Relaxed crystal structures

Ca2GaSi (Amm2), relaxed in r2SCAN:
{"group": "Amm2", "cell": {"a": 4.082, "b": 4.441, "c": 11.019}, "sites": [["Ca", "2a", 0, 0, 0], ["Ca", "2b", 0.5, 0, 0.281], ["Ga", "2a", 0, 0, 0.7063], ["Si", "2b", 0.5, 0, 0.5714]]}

Ba2GaSi3 (P6/mmm), relaxed in r2SCAN:
{"group": "P6/mmm", "cell": {"a": 8.328, "c": 5.156}, "sites": [["Ba", "1a", 0, 0, 0], ["Ba", "3f", 0.5, 0, 0], ["Ga", "2d", "1/3", "2/3", 0.5], ["Si", "6m", 0.1645, 0.329, 0.5]]}

Sr2GaSi3 (P6/mmm), relaxed in r2SCAN:
{"group": "P6/mmm", "cell": {"a": 8.251, "c": 4.722}, "sites": [["Sr", "1a", 0, 0, 0], ["Sr", "3f", 0.5, 0, 0], ["Ga", "2d", "1/3", "2/3", 0.5], ["Si", "6m", 0.1646, 0.3292, 0.5]]}

Ba2GaSi3 (R32), relaxed in r2SCAN:
{"group": "R32", "cell": {"a": 9.71, "c": 11.571}, "sites": [["Ba", "3a", 0, 0, 0], ["Ba", "9e", 0.7425, 0, 0.5], ["Ga", "6c", 0, 0, 0.2967], ["Si", "18f", 0.8919, 0.2769, 0.069]]}

Ba2GaSi3 (Pmm2), relaxed in r2SCAN:
{"group": "Pmm2", "cell": {"a": 4.205, "b": 5.142, "c": 7.17}, "sites": [["Ba", "1a", 0, 0, 0.337], ["Ba", "1c", 0.5, 0, 0.8211], ["Ga", "1b", 0, 0.5, -0.0016], ["Si", "1d", 0.5, 0.5, 0.1649], ["Si", "1d", 0.5, 0.5, 0.4958], ["Si", "1b", 0, 0.5, 0.6577]]}

Ba2Ga3Si (P6/mmm), relaxed in r2SCAN:
{"group": "P6/mmm", "cell": {"a": 8.665, "c": 5.131}, "sites": [["Ba", "1a", 0, 0, 0], ["Ba", "3f", 0.5, 0, 0], ["Si", "2d", "1/3", "2/3", 0.5], ["Ga", "6m", 0.1683, 0.3366, 0.5]]}

Ba3Ga4Si2 (P-62m), relaxed in r2SCAN:
{"group": "P-62m", "cell": {"a": 7.451, "c": 5.144}, "sites": [["Ba", "3f", 0.6612, 0, 0], ["Ga", "1b", 0, 0, 0.5], ["Ga", "3g", 0.3357, 0, 0.5], ["Si", "2d", "1/3", "2/3", 0.5]]}

Ba2CaGa6 (P6/mmm), relaxed in r2SCAN:
{"group": "P6/mmm", "cell": {"a": 4.349, "c": 14.64}, "sites": [["Ca", "1a", 0, 0, 0], ["Ba", "2e", 0, 0, 0.3232], ["Ga", "4h", "1/3", "2/3", 0.1468], ["Ga", "2d", "1/3", "2/3", 0.5]]}
